Relaxed structures from a DFT study of these cases:
- the reaction Hf(NEtMe)4 → Hf(NEtMe)3* + NEtMe* (Hf(NEtMe)4 = tetrakis(ethylmethylamido)hafnium) on amorphous HfO2 with 6.7 OH per nm²
- the reaction Hf(NEtMe)4 → HfC12H32N4(H)* (in which the surface's O-H bond parts, with what it took from the surface in brackets; Hf(NEtMe)4 = tetrakis(ethylmethylamido)hafnium) on amorphous HfO2 with 6.7 OH per nm²
- tetrakis(ethylmethylamido)hafnium adsorbed on amorphous HfO2 with 6.7 OH per nm²
- the reaction O-H* + Hf(NEtMe)4 → O-Hf(NEtMe)3* + HNEtMe (Hf(NEtMe)4 = tetrakis(ethylmethylamido)hafnium) on amorphous HfO2 with 6.7 OH per nm²

They can include metastable forms and reference structures, such as a clean host or a free molecule. Learned potentials proposed many of the starting structures, and made any amorphous part.

A slab (C12H46Hf29N4O63), relaxed in r2SCAN+rVV10 with the first 49 atoms held:
154
Lattice="11.0452 0 0 -0.3012 10.8186 0 0 0 35" pbc="T T F"
H 3.936 6.808 6
O 4.146 7.474 6.655
H 0.503 1.544 7.021
H 2.618 3.776 7.006
O 1.034 0.885 7.479
O 1.971 3.436 7.627
H 6.892 8.544 7.691
O 1.544 9.102 7.87
O 9.528 8.735 8.066
Hf 3.057 7.979 8.209
H 4.377 10.627 8.22
O 2.018 6.307 8.3
O 4.565 9.685 8.312
O 6.901 8.256 8.61
Hf -0.088 9.996 8.558
O 10.165 4.413 8.75
Hf 2.333 1.742 8.914
O 4.261 1.958 8.916
Hf 1.026 4.792 8.981
H 6.879 6.044 8.958
O 9.872 0.572 9.287
O 6.962 5.309 9.578
O 7.57 2.533 9.751
Hf 8.725 8.243 9.782
O 1.72 0.124 9.932
Hf 5.617 9.168 10.042
O 1.548 3.061 10.13
Hf 8.717 4.309 10.109
O 3.958 7.954 10.117
Hf 5.618 2.347 10.356
O 9.403 6.454 10.39
O 10.53 9.066 10.431
O 5.564 0.263 10.567
Hf 8.797 1.012 10.78
O 7.66 9.826 10.836
O 0.983 5.385 10.872
O 5.046 4.194 10.951
O 6.887 7.56 10.973
O 9.74 2.813 11.216
Hf 6.206 5.764 11.69
O 1.466 8.172 11.661
Hf 0.732 10.249 11.7
Hf -0.152 6.857 11.828
Hf 0.517 3.438 11.92
O 7.726 4.499 11.956
O 4.279 2.08 12.061
O 6.846 1.814 12.203
Hf 3.387 7.977 12.179
O 5.192 9.052 12.168
O 9.969 0.186 12.261
O 1.006 1.498 12.363
O 4.175 6.139 12.355
O 10.284 5.048 12.607
O 2.782 10.188 12.576
Hf 5.156 0.31 12.651
Hf 4.036 3.946 12.796
O 9.412 8.109 12.816
Hf 7.379 8.691 12.755
O 2.057 4.095 13.146
O 6.775 6.884 13.455
O 6.702 10.466 13.491
Hf 7.437 3.169 13.596
O 5.789 4.367 13.6
O 0.435 9.913 13.734
O 0.417 6.854 13.932
Hf 10.758 1.068 13.998
O -0.05 3.155 14.189
O 8.831 1.77 14.313
O 3.009 8.095 14.26
O 4.467 0.083 14.56
O 3.835 2.752 14.592
Hf 10.269 5.148 14.597
Hf 10.148 8.621 14.759
Hf 2.25 10.092 14.752
O 8.298 4.726 14.852
O 7.895 8.74 14.887
O 6.468 1.924 14.993
H 5.587 5.157 15.002
O 1.526 1.217 15.093
Hf 1.895 3.328 15.058
Hf 7.832 0.194 15.158
O 3.207 5.155 15.322
Hf 7.495 6.66 15.367
Hf 1.93 6.822 15.4
O 9.565 10.531 15.388
O 9.53 6.845 15.623
Hf 4.717 1.579 15.936
O 0.78 4.979 15.863
O 5.758 5.606 15.883
O 0.982 8.636 15.871
O 3.363 0 16.699
O 6.44 0.159 16.732
O 2.961 3.002 16.945
H 6.351 3.375 17.122
Hf 4.16 4.952 17.115
O 5.412 3.186 17.23
O 2.962 6.769 17.234
H 5.929 10.166 17.208
H 2.661 0.166 17.335
O 7.186 7.301 17.291
H 2.503 2.737 17.748
H 7.923 7.691 17.767
H 3.185 7.432 17.91
H 6.087 6.519 18.11
O 5.328 5.973 18.474
H 1.37 5.267 18.582
H 1.782 8.835 18.793
H 3.862 10.048 18.821
H 1.494 3.548 18.878
H 6.079 8.838 18.976
C 1.779 4.536 19.285
N 3.248 4.668 19.28
H 3.678 2.568 19.436
H 7.284 5.481 19.496
H 6.118 10.484 19.641
C 2.101 8.376 19.742
C 4.184 9.544 19.744
H 1.602 7.403 19.798
N 3.551 8.233 19.813
C 5.699 9.484 19.774
C 3.861 3.518 19.965
H 4.951 3.633 20.003
Hf 4.324 6.389 20.327
H 8.194 6.752 20.334
H -0.005 4.417 20.466
C 7.479 5.92 20.471
C 1.051 4.653 20.622
H 1.711 8.999 20.56
H 3.825 10.17 20.579
H 6.066 9.083 20.72
H 3.493 3.396 20.987
H 1.115 5.654 21.041
H 7.993 5.162 21.075
N 6.251 6.379 21.094
H 1.44 3.959 21.369
H 1.858 7.429 22.074
N 3.473 6.101 22.198
H 7.161 7.922 22.2
C 6.545 7.021 22.373
H 4.742 4.485 22.642
C 2.442 6.905 22.835
H 5.605 7.364 22.809
C 3.918 5.047 23.088
H 8.315 5.966 23.112
H 3.106 4.336 23.316
H 3.596 8.68 23.279
H 1.73 6.248 23.362
C 7.28 6.154 23.398
H 6.783 5.192 23.529
C 2.983 7.948 23.811
H 4.283 5.433 24.05
H 2.165 8.48 24.303
H 7.297 6.662 24.365
H 3.598 7.494 24.589

A slab (C12H46Hf29N4O63), relaxed in r2SCAN+rVV10 with the first 49 atoms held:
154
Lattice="11.0452 0 0 -0.3012 10.8186 0 0 0 35" pbc="T T F"
H 3.936 6.808 6
O 4.146 7.474 6.655
H 0.503 1.544 7.021
H 2.618 3.776 7.006
O 1.034 0.885 7.479
O 1.971 3.436 7.627
H 6.892 8.544 7.691
O 1.544 9.102 7.87
O 9.528 8.735 8.066
Hf 3.057 7.979 8.209
H 4.377 10.627 8.22
O 2.018 6.307 8.3
O 4.565 9.685 8.312
O 6.901 8.256 8.61
Hf -0.088 9.996 8.558
O 10.165 4.413 8.75
Hf 2.333 1.742 8.914
O 4.261 1.958 8.916
Hf 1.026 4.792 8.981
H 6.879 6.044 8.958
O 9.872 0.572 9.287
O 6.962 5.309 9.578
O 7.57 2.533 9.751
Hf 8.725 8.243 9.782
O 1.72 0.124 9.932
Hf 5.617 9.168 10.042
O 1.548 3.061 10.13
Hf 8.717 4.309 10.109
O 3.958 7.954 10.117
Hf 5.618 2.347 10.356
O 9.403 6.454 10.39
O 10.53 9.066 10.431
O 5.564 0.263 10.567
Hf 8.797 1.012 10.78
O 7.66 9.826 10.836
O 0.983 5.385 10.872
O 5.046 4.194 10.951
O 6.887 7.56 10.973
O 9.74 2.813 11.216
Hf 6.206 5.764 11.69
O 1.466 8.172 11.661
Hf 0.732 10.249 11.7
Hf -0.152 6.857 11.828
Hf 0.517 3.438 11.92
O 7.726 4.499 11.956
O 4.279 2.08 12.061
O 6.846 1.814 12.203
Hf 3.387 7.977 12.179
O 5.192 9.052 12.168
O 9.919 0.173 12.285
O 0.958 1.468 12.34
O 4.163 6.117 12.32
O 10.293 5.037 12.584
O 2.781 10.185 12.56
Hf 5.176 0.315 12.664
Hf 4.024 4.004 12.761
O 9.402 8.094 12.822
Hf 7.376 8.694 12.757
O 2.089 3.856 13.16
O 6.757 6.868 13.456
O 6.693 10.439 13.513
Hf 7.467 3.119 13.595
O 5.778 4.298 13.576
O 0.431 9.898 13.729
O 0.409 6.847 13.909
Hf 10.752 1.06 13.997
O -0.073 3.154 14.209
O 3.021 8.104 14.245
O 8.847 1.767 14.359
O 4.44 0.083 14.553
Hf 10.258 5.136 14.568
O 8.287 4.733 14.791
H 5.722 4.988 14.817
Hf 10.15 8.603 14.76
Hf 2.244 10.089 14.755
O 6.441 1.888 14.889
O 7.894 8.7 14.913
O 3.2 5.198 14.99
O 1.542 1.214 15.075
Hf 7.857 0.155 15.202
Hf 1.876 3.294 15.161
O 3.898 2.865 15.322
Hf 7.49 6.625 15.342
Hf 1.934 6.79 15.361
O 9.597 10.503 15.393
O 9.511 6.821 15.631
O 0.758 5.029 15.823
O 5.818 5.415 15.754
O 0.995 8.607 15.856
Hf 5.003 1.259 16.116
Hf 4.19 4.631 16.744
O 3.054 10.734 16.716
O 6.615 0.135 16.756
O 2.964 6.417 17.171
O 2.346 3.595 17.257
H 2.686 0.117 17.376
O 7.011 7.084 17.352
H 8.927 5.19 17.546
H 10.482 8.925 17.46
O 5.076 2.817 17.575
H 1.674 4.196 17.601
H 6.186 6.565 17.567
H 7.66 3.969 17.696
H 4.848 8.301 17.896
H 8.808 9.363 17.852
H 3.142 6.872 17.996
H 6.563 9.764 18.179
C 8.44 4.51 18.251
C 9.787 9.114 18.285
H 5.562 2.846 18.402
O 5.064 5.529 18.394
H 9.202 3.772 18.545
H 0.612 7.413 18.665
H 4.285 9.742 18.738
H 5.832 5.131 18.832
C 4.923 8.858 18.827
H 10.141 10.018 18.803
N 6.331 9.25 19.046
N 9.707 7.959 19.167
Hf 7.81 7.317 19.32
H 8.396 0.535 19.393
N 7.954 5.241 19.42
C -0.015 7.519 19.565
H 7 2.605 19.678
H 10.647 5.399 19.713
H 4.568 8.241 19.654
H 5.982 0.237 19.923
C 6.396 10.247 20.136
H 0.462 8.306 20.174
C 8.088 0.002 20.296
C -0.022 6.213 20.334
H 5.8 3.735 20.376
C 6.794 3.295 20.503
H 8.517 10.035 20.498
C 7.868 4.381 20.588
H 0.989 5.962 20.661
H 8.842 3.888 20.757
H 5.416 6.597 20.833
H 8.115 0.707 21.128
H 6.073 9.756 21.057
H 10.385 6.278 21.218
N 7.283 7.437 21.299
H 6.77 2.696 21.417
H 7.677 5.005 21.46
C 5.964 6.991 21.697
H 8.991 8.385 21.99
H 5.36 7.805 22.134
H 5.99 6.181 22.439
C 8.055 7.99 22.398
H 7.52 8.851 22.839
H 8.945 6.149 23.131
C 8.389 7.006 23.518
H 7.492 6.633 24.014
H 9.003 7.496 24.276

A slab (C12H46Hf29N4O63), relaxed in r2SCAN+rVV10 with the first 49 atoms held:
154
Lattice="11.0452 0 0 -0.3012 10.8186 0 0 0 35" pbc="T T F"
H 3.936 6.808 6
O 4.146 7.474 6.655
H 0.503 1.544 7.021
H 2.618 3.776 7.006
O 1.034 0.885 7.479
O 1.971 3.436 7.627
H 6.892 8.544 7.691
O 1.544 9.102 7.87
O 9.528 8.735 8.066
Hf 3.057 7.979 8.209
H 4.377 10.627 8.22
O 2.018 6.307 8.3
O 4.565 9.685 8.312
O 6.901 8.256 8.61
Hf -0.088 9.996 8.558
O 10.165 4.413 8.75
Hf 2.333 1.742 8.914
O 4.261 1.958 8.916
Hf 1.026 4.792 8.981
H 6.879 6.044 8.958
O 9.872 0.572 9.287
O 6.962 5.309 9.578
O 7.57 2.533 9.751
Hf 8.725 8.243 9.782
O 1.72 0.124 9.932
Hf 5.617 9.168 10.042
O 1.548 3.061 10.13
Hf 8.717 4.309 10.109
O 3.958 7.954 10.117
Hf 5.618 2.347 10.356
O 9.403 6.454 10.39
O 10.53 9.066 10.431
O 5.564 0.263 10.567
Hf 8.797 1.012 10.78
O 7.66 9.826 10.836
O 0.983 5.385 10.872
O 5.046 4.194 10.951
O 6.887 7.56 10.973
O 9.74 2.813 11.216
Hf 6.206 5.764 11.69
O 1.466 8.172 11.661
Hf 0.732 10.249 11.7
Hf -0.152 6.857 11.828
Hf 0.517 3.438 11.92
O 7.726 4.499 11.956
O 4.279 2.08 12.061
O 6.846 1.814 12.203
Hf 3.387 7.977 12.179
O 5.192 9.052 12.168
O 9.973 0.17 12.259
O 4.177 6.124 12.346
O 0.998 1.491 12.355
Hf 5.142 0.297 12.643
O 10.291 5.045 12.596
O 2.79 10.188 12.552
Hf 7.388 8.7 12.741
Hf 4.029 3.962 12.812
O 9.416 8.099 12.81
O 2.063 3.987 13.145
O 6.759 6.892 13.459
O 6.705 10.467 13.477
Hf 7.493 3.143 13.582
O 5.809 4.301 13.576
O 0.458 9.913 13.739
O 0.405 6.875 13.927
Hf 10.791 1.065 13.993
O -0.065 3.164 14.22
O 8.869 1.741 14.262
O 3.016 8.12 14.254
O 4.466 0.101 14.538
Hf 10.251 5.165 14.579
O 8.298 4.733 14.806
H 5.762 4.961 14.83
Hf 10.171 8.614 14.763
Hf 2.276 10.109 14.767
O 3.867 2.823 14.91
O 7.925 8.762 14.855
Hf 7.893 0.158 15.132
O 1.554 1.232 15.091
O 6.579 1.914 15.062
Hf 1.873 3.327 15.113
O 3.22 5.225 15.075
Hf 7.462 6.69 15.357
Hf 1.937 6.814 15.386
O 9.611 10.528 15.397
O 9.49 6.849 15.641
O 0.756 5.054 15.835
O 5.85 5.405 15.759
O 0.999 8.63 15.882
Hf 4.897 1.483 16.042
O 3.114 10.802 16.714
O 6.222 10.815 16.718
Hf 4.24 4.718 16.811
H 6.012 9.919 17.018
H 8.155 3.315 17.117
O 6.775 7.453 17.111
O 2.4 3.59 17.193
O 2.952 6.485 17.246
H 2.772 0.154 17.409
O 4.999 2.95 17.399
H 1.698 4.195 17.468
H 8.046 4.972 17.705
H 5.798 6.401 17.88
C 8.189 3.934 18.02
H 3.083 7.097 17.972
H 7.165 7.606 17.991
H 6.273 3.421 18.386
O 5.355 5.643 18.383
H 9.173 3.853 18.484
H 9.385 7.173 18.513
H 7.452 1.499 18.664
N 7.131 3.551 18.973
H 5.93 9.177 19.364
C 7.361 2.191 19.511
C 9.482 7.383 19.583
H 8.216 9.112 19.554
H 10.397 7.963 19.719
H 5.27 1.802 19.857
H 3.473 5.791 19.92
N 7.019 7.444 19.945
H 4.943 7.846 19.977
H 8.307 2.173 20.053
H 9.595 6.434 20.11
C 8.282 8.156 20.104
C 5.9 8.362 20.105
Hf 6.497 5.425 20.185
C 6.215 1.762 20.404
H 9.47 3.72 20.549
H 6.37 0.739 20.75
C 3.505 5.512 20.972
H 2.815 4.667 21.111
H 5.886 8.832 21.102
H 8.445 8.438 21.158
H 6.134 2.411 21.279
N 4.858 5.142 21.361
C 9.264 4.155 21.528
N 8.05 4.939 21.452
H 3.111 6.356 21.554
H 10.118 4.818 21.747
H 8.404 2.356 22.382
H 7.088 6.522 22.477
H 10.163 2.474 22.561
C 9.231 3.043 22.575
C 7.948 5.848 22.588
H 4.226 3.649 22.689
C 4.887 4.531 22.686
H 8.843 6.483 22.674
H 5.897 4.161 22.875
H 7.809 5.327 23.545
H 9.105 3.446 23.581
H 3.425 5.76 23.742
C 4.471 5.463 23.822
H 5.082 6.368 23.822
H 4.598 4.963 24.785

A slab (C12H46Hf29N4O63), relaxed in r2SCAN+rVV10 with the first 49 atoms held:
154
Lattice="11.0452 0 0 -0.3012 10.8186 0 0 0 35" pbc="T T F"
H 3.936 6.808 6
O 4.146 7.474 6.655
H 0.503 1.544 7.021
H 2.618 3.776 7.006
O 1.034 0.885 7.479
O 1.971 3.436 7.627
H 6.892 8.544 7.691
O 1.544 9.102 7.87
O 9.528 8.735 8.066
Hf 3.057 7.979 8.209
H 4.377 10.627 8.22
O 2.018 6.307 8.3
O 4.565 9.685 8.312
O 6.901 8.256 8.61
Hf -0.088 9.996 8.558
O 10.165 4.413 8.75
Hf 2.333 1.742 8.914
O 4.261 1.958 8.916
Hf 1.026 4.792 8.981
H 6.879 6.044 8.958
O 9.872 0.572 9.287
O 6.962 5.309 9.578
O 7.57 2.533 9.751
Hf 8.725 8.243 9.782
O 1.72 0.124 9.932
Hf 5.617 9.168 10.042
O 1.548 3.061 10.13
Hf 8.717 4.309 10.109
O 3.958 7.954 10.117
Hf 5.618 2.347 10.356
O 9.403 6.454 10.39
O 10.53 9.066 10.431
O 5.564 0.263 10.567
Hf 8.797 1.012 10.78
O 7.66 9.826 10.836
O 0.983 5.385 10.872
O 5.046 4.194 10.951
O 6.887 7.56 10.973
O 9.74 2.813 11.216
Hf 6.206 5.764 11.69
O 1.466 8.172 11.661
Hf 0.732 10.249 11.7
Hf -0.152 6.857 11.828
Hf 0.517 3.438 11.92
O 7.726 4.499 11.956
O 4.279 2.08 12.061
O 6.846 1.814 12.203
Hf 3.387 7.977 12.179
O 5.192 9.052 12.168
O 9.984 0.177 12.25
O 1.011 1.499 12.362
O 4.178 6.138 12.353
Hf 5.15 0.304 12.647
O 10.285 5.049 12.604
O 2.788 10.188 12.575
Hf 4.039 3.946 12.801
O 9.412 8.108 12.809
Hf 7.381 8.704 12.753
O 2.063 4.092 13.143
O 6.767 6.894 13.461
O 6.695 10.471 13.5
Hf 7.447 3.169 13.591
O 5.795 4.363 13.593
O 0.445 9.91 13.737
O 0.405 6.861 13.936
Hf 10.768 1.066 13.991
O -0.056 3.155 14.186
O 8.835 1.752 14.259
O 3.006 8.097 14.261
O 4.464 0.092 14.56
O 3.854 2.772 14.644
Hf 10.252 5.149 14.592
O 8.29 4.72 14.83
Hf 10.148 8.615 14.754
Hf 2.252 10.091 14.765
O 7.912 8.756 14.87
O 6.494 1.935 15.025
H 5.617 5.074 15.01
O 1.536 1.223 15.089
Hf 1.888 3.336 15.06
Hf 7.853 0.196 15.161
O 3.223 5.192 15.307
Hf 7.461 6.665 15.356
Hf 1.921 6.807 15.392
O 9.582 10.529 15.381
O 9.495 6.845 15.621
O 0.768 4.987 15.845
Hf 4.757 1.563 15.943
O 5.781 5.518 15.898
O 0.988 8.629 15.881
O 3.386 0.005 16.716
O 6.421 0.087 16.708
H 8.356 2.243 16.764
O 2.831 3.143 16.969
H 5.83 10.043 17.031
Hf 4.161 4.925 17.122
O 6.959 7.497 17.17
O 2.899 6.673 17.289
H 2.708 0.162 17.38
H 9.918 2.724 17.392
O 5.338 3.105 17.385
H 8.831 4.798 17.395
H 6.303 3.286 17.519
H 9.397 1.06 17.633
C 9.048 2.096 17.603
H 7.579 8.113 17.568
H 2.361 2.897 17.77
H 2.831 7.284 18.025
H 6.115 6.501 18.067
C 8.57 4.825 18.462
O 5.488 5.833 18.472
H 8.139 5.807 18.665
N 7.658 3.758 18.845
C 8.352 2.48 18.907
H 9.521 4.764 19.019
H 5.438 1.286 19.249
H 7.634 1.699 19.165
H 3.348 2.333 19.263
N 3.653 4.413 19.413
H 1.843 3.285 19.502
H 9.108 2.493 19.714
H 1.97 5.669 19.683
C 2.918 3.203 19.762
H 3.543 6.456 19.822
Hf 5.929 4.321 19.913
C 2.991 5.551 20.083
C 5.418 1.227 20.34
H 6.178 0.487 20.631
H 4.44 0.81 20.635
H 5.283 7.168 20.678
H 2.951 2.977 20.832
N 5.649 2.528 20.933
H 9.142 4.531 21.219
N 6.553 5.627 21.354
H 6.791 7.726 21.406
C 5.999 6.965 21.474
C 2.903 5.462 21.607
H 7.997 3.347 21.846
H 2.21 4.687 21.936
H 2.546 6.412 22.011
C 8.521 4.276 22.079
H 3.881 5.254 22.05
C 5.37 2.517 22.363
C 7.551 5.403 22.392
H 5.487 7.116 22.437
H 4.298 2.302 22.537
H 8.124 6.331 22.535
H 5.546 3.522 22.761
H 5.927 0.483 22.922
H 9.174 4.094 22.934
H 7.256 1.644 23.008
C 6.186 1.512 23.177
H 7.057 5.209 23.36
H 5.988 1.646 24.242

A slab (C12H46Hf29N4O63), relaxed in r2SCAN+rVV10 with the first 49 atoms held:
154
Lattice="11.0452 0 0 -0.3012 10.8186 0 0 0 35" pbc="T T F"
H 3.936 6.808 6
O 4.146 7.474 6.655
H 0.503 1.544 7.021
H 2.618 3.776 7.006
O 1.034 0.885 7.479
O 1.971 3.436 7.627
H 6.892 8.544 7.691
O 1.544 9.102 7.87
O 9.528 8.735 8.066
Hf 3.057 7.979 8.209
H 4.377 10.627 8.22
O 2.018 6.307 8.3
O 4.565 9.685 8.312
O 6.901 8.256 8.61
Hf -0.088 9.996 8.558
O 10.165 4.413 8.75
Hf 2.333 1.742 8.914
O 4.261 1.958 8.916
Hf 1.026 4.792 8.981
H 6.879 6.044 8.958
O 9.872 0.572 9.287
O 6.962 5.309 9.578
O 7.57 2.533 9.751
Hf 8.725 8.243 9.782
O 1.72 0.124 9.932
Hf 5.617 9.168 10.042
O 1.548 3.061 10.13
Hf 8.717 4.309 10.109
O 3.958 7.954 10.117
Hf 5.618 2.347 10.356
O 9.403 6.454 10.39
O 10.53 9.066 10.431
O 5.564 0.263 10.567
Hf 8.797 1.012 10.78
O 7.66 9.826 10.836
O 0.983 5.385 10.872
O 5.046 4.194 10.951
O 6.887 7.56 10.973
O 9.74 2.813 11.216
Hf 6.206 5.764 11.69
O 1.466 8.172 11.661
Hf 0.732 10.249 11.7
Hf -0.152 6.857 11.828
Hf 0.517 3.438 11.92
O 7.726 4.499 11.956
O 4.279 2.08 12.061
O 6.846 1.814 12.203
Hf 3.387 7.977 12.179
O 5.192 9.052 12.168
O 9.964 0.158 12.26
O 0.984 1.477 12.342
O 4.173 6.113 12.332
O 2.798 10.174 12.548
Hf 5.153 0.302 12.644
O 10.299 5.039 12.596
Hf 7.387 8.698 12.745
Hf 4.03 3.997 12.775
O 9.415 8.092 12.793
O 2.087 3.875 13.151
O 6.747 6.886 13.474
O 6.694 10.459 13.489
Hf 7.479 3.128 13.611
O 5.777 4.265 13.617
O 0.46 9.904 13.733
O 0.405 6.867 13.915
Hf 10.787 1.059 13.987
O 8.864 1.729 14.241
O -0.073 3.153 14.223
O 3.032 8.11 14.244
O 4.419 0.181 14.528
Hf 10.228 5.155 14.58
O 8.285 4.708 14.784
Hf 10.169 8.6 14.753
O 7.956 8.766 14.832
Hf 2.27 10.095 14.754
H 5.809 4.908 14.907
O 3.204 5.176 15.001
Hf 7.918 0.14 15.138
O 1.567 1.224 15.077
O 6.573 1.883 15.103
Hf 1.852 3.309 15.135
O 3.895 2.854 15.246
Hf 7.436 6.706 15.382
Hf 1.945 6.8 15.362
O 9.635 10.524 15.394
O 9.475 6.844 15.616
O 0.756 5.049 15.817
O 5.883 5.332 15.848
O 1.008 8.6 15.871
Hf 4.957 1.341 16.139
O 6.221 10.653 16.648
Hf 4.215 4.554 16.717
O 3.115 10.678 16.714
H 8.54 2.783 16.94
O 6.623 7.726 16.924
H 6.139 9.714 16.916
O 3.039 6.426 17.151
O 2.305 3.606 17.25
H 8.206 5.16 17.359
H 2.484 10.735 17.437
H 1.631 4.26 17.484
H 6.096 7.198 17.533
O 4.979 2.746 17.614
H 3.083 6.978 17.934
C 8.437 2.571 18.02
H 7.911 1.619 18.133
H 10.394 4.464 18.226
H 9.451 2.427 18.42
C 8.277 4.927 18.445
O 4.977 5.124 18.585
N 7.705 3.626 18.696
H 10.06 6.128 18.695
C 9.745 5.092 18.842
H 5.262 0.017 18.893
H 7.684 5.688 18.958
H 2.971 3.141 19.072
H 4.611 5.76 19.201
H 3.485 0.908 19.347
Hf 5.835 3.274 19.524
H 6.529 10.273 19.456
C 5.927 0.01 19.758
H 2.275 5.421 19.754
H 9.893 4.816 19.889
N 3.324 2.894 20
H 1.953 1.27 20.177
N 6.253 1.351 20.18
C 3.034 1.464 20.165
H 6.275 6.32 20.386
H 5.128 10.235 20.542
H 8.271 0.938 20.62
C 2.589 5.158 20.769
H 1.484 3.326 20.934
C 2.532 3.659 20.982
H 3.597 5.531 20.952
H 3.471 1.103 21.097
C 7.375 1.347 21.118
N 5.891 4.461 21.247
H 7.624 2.385 21.374
C 6.243 5.86 21.38
H 8.381 5.593 21.519
H 1.909 5.657 21.461
H 5.46 6.401 21.948
H 2.898 3.406 21.98
C 7.589 6.117 22.057
H 7.821 7.185 22.065
H 6.719 10.312 22.209
C 7.132 0.561 22.405
H 5.178 2.861 22.4
C 5.568 3.873 22.531
H 6.23 0.908 22.913
H 7.976 0.684 23.088
H 4.799 4.461 23.064
H 7.59 5.77 23.092
H 6.432 3.794 23.209

A slab (C12H46Hf29N4O63), relaxed in r2SCAN+rVV10 with the first 49 atoms held:
154
Lattice="11.0452 0 0 -0.3012 10.8186 0 0 0 35" pbc="T T F"
H 3.936 6.808 6
O 4.146 7.474 6.655
H 0.503 1.544 7.021
H 2.618 3.776 7.006
O 1.034 0.885 7.479
O 1.971 3.436 7.627
H 6.892 8.544 7.691
O 1.544 9.102 7.87
O 9.528 8.735 8.066
Hf 3.057 7.979 8.209
H 4.377 10.627 8.22
O 2.018 6.307 8.3
O 4.565 9.685 8.312
O 6.901 8.256 8.61
Hf -0.088 9.996 8.558
O 10.165 4.413 8.75
Hf 2.333 1.742 8.914
O 4.261 1.958 8.916
Hf 1.026 4.792 8.981
H 6.879 6.044 8.958
O 9.872 0.572 9.287
O 6.962 5.309 9.578
O 7.57 2.533 9.751
Hf 8.725 8.243 9.782
O 1.72 0.124 9.932
Hf 5.617 9.168 10.042
O 1.548 3.061 10.13
Hf 8.717 4.309 10.109
O 3.958 7.954 10.117
Hf 5.618 2.347 10.356
O 9.403 6.454 10.39
O 10.53 9.066 10.431
O 5.564 0.263 10.567
Hf 8.797 1.012 10.78
O 7.66 9.826 10.836
O 0.983 5.385 10.872
O 5.046 4.194 10.951
O 6.887 7.56 10.973
O 9.74 2.813 11.216
Hf 6.206 5.764 11.69
O 1.466 8.172 11.661
Hf 0.732 10.249 11.7
Hf -0.152 6.857 11.828
Hf 0.517 3.438 11.92
O 7.726 4.499 11.956
O 4.279 2.08 12.061
O 6.846 1.814 12.203
Hf 3.387 7.977 12.179
O 5.192 9.052 12.168
O 9.966 0.155 12.252
O 0.974 1.474 12.336
O 4.167 6.11 12.323
O 10.307 5.024 12.597
O 2.819 10.185 12.56
Hf 5.145 0.306 12.662
Hf 3.993 4.025 12.722
Hf 7.382 8.696 12.738
O 9.406 8.079 12.781
O 2.09 3.778 13.198
O 6.722 6.874 13.457
O 6.694 10.457 13.479
Hf 7.443 3.098 13.64
O 5.7 4.16 13.654
O 0.459 9.895 13.719
O 0.396 6.855 13.899
Hf 10.8 1.065 13.99
O 8.861 1.73 14.219
O 3.035 8.098 14.225
O -0.071 3.151 14.296
O 4.441 0.251 14.572
Hf 10.226 5.136 14.581
Hf 10.174 8.58 14.742
Hf 2.277 10.108 14.724
O 8.26 4.708 14.778
O 7.946 8.743 14.82
H 5.754 4.909 14.913
O 3.21 5.093 15.002
Hf 7.923 0.125 15.128
O 1.574 1.212 15.076
O 6.599 1.83 15.218
Hf 1.875 3.328 15.249
Hf 7.429 6.707 15.361
Hf 1.947 6.8 15.357
O 9.639 10.507 15.367
O 9.464 6.825 15.615
O 3.838 2.741 15.762
O 0.754 5.08 15.825
O 5.861 5.365 15.822
O 0.983 8.573 15.845
Hf 4.982 1.177 16.347
H 9.071 2.775 16.459
O 3.093 10.487 16.636
O 6.292 10.47 16.631
Hf 4.205 4.646 16.82
H 6.265 9.503 16.828
H 6.455 3.277 16.871
O 6.67 7.654 16.976
O 3.054 6.52 17.087
O 2.291 3.747 17.367
H 8.135 3.961 17.367
H 2.541 10.347 17.409
H 9.878 0.863 17.503
O 5.741 3.041 17.484
C 8.874 3.163 17.467
H 6.084 7.146 17.557
H 1.653 4.39 17.698
H 9.793 3.656 17.82
H 3.279 6.951 17.916
N 8.427 2.114 18.367
C 9.467 1.093 18.498
H 2.874 1.423 18.457
O 4.837 5.478 18.54
N 4.932 0.865 18.701
H 5.438 9.738 18.686
H 9.022 0.165 18.857
H 3.693 9.762 18.854
H 8.184 5.475 18.969
H 0.106 2.363 19.06
H 5.459 4.962 19.082
C 4.615 10.283 19.14
C 3.7 1.555 19.174
H 3.877 2.639 19.165
C 10.619 1.48 19.42
Hf 6.654 2.179 19.397
H 0.299 0.663 19.475
H 7.22 10.014 19.821
H 9.064 4.3 19.966
C 8.463 5.212 19.992
H 4.714 10.196 20.224
H 10.248 1.682 20.427
H 9.083 6.022 20.379
H 2.737 0.154 20.538
N 6.385 3.912 20.488
C 3.186 1.147 20.554
H 6.642 5.964 20.832
C 7.317 10.383 20.843
H 2.416 1.851 20.875
C 7.238 5.038 20.862
N 7.164 0.939 20.962
H 4.54 4.805 21.053
H 8.373 10.268 21.126
H 4.587 3.047 21.21
H 3.979 1.134 21.306
C 5.183 3.954 21.316
H 6.733 9.709 21.487
H 7.545 4.912 21.913
H 8.967 2.643 22.245
C 7.224 1.372 22.356
H 5.44 4.044 22.381
H 6.552 2.218 22.503
H 9.342 0.975 22.696
C 8.619 1.783 22.821
H 6.85 0.562 23.002
H 8.609 2.06 23.878
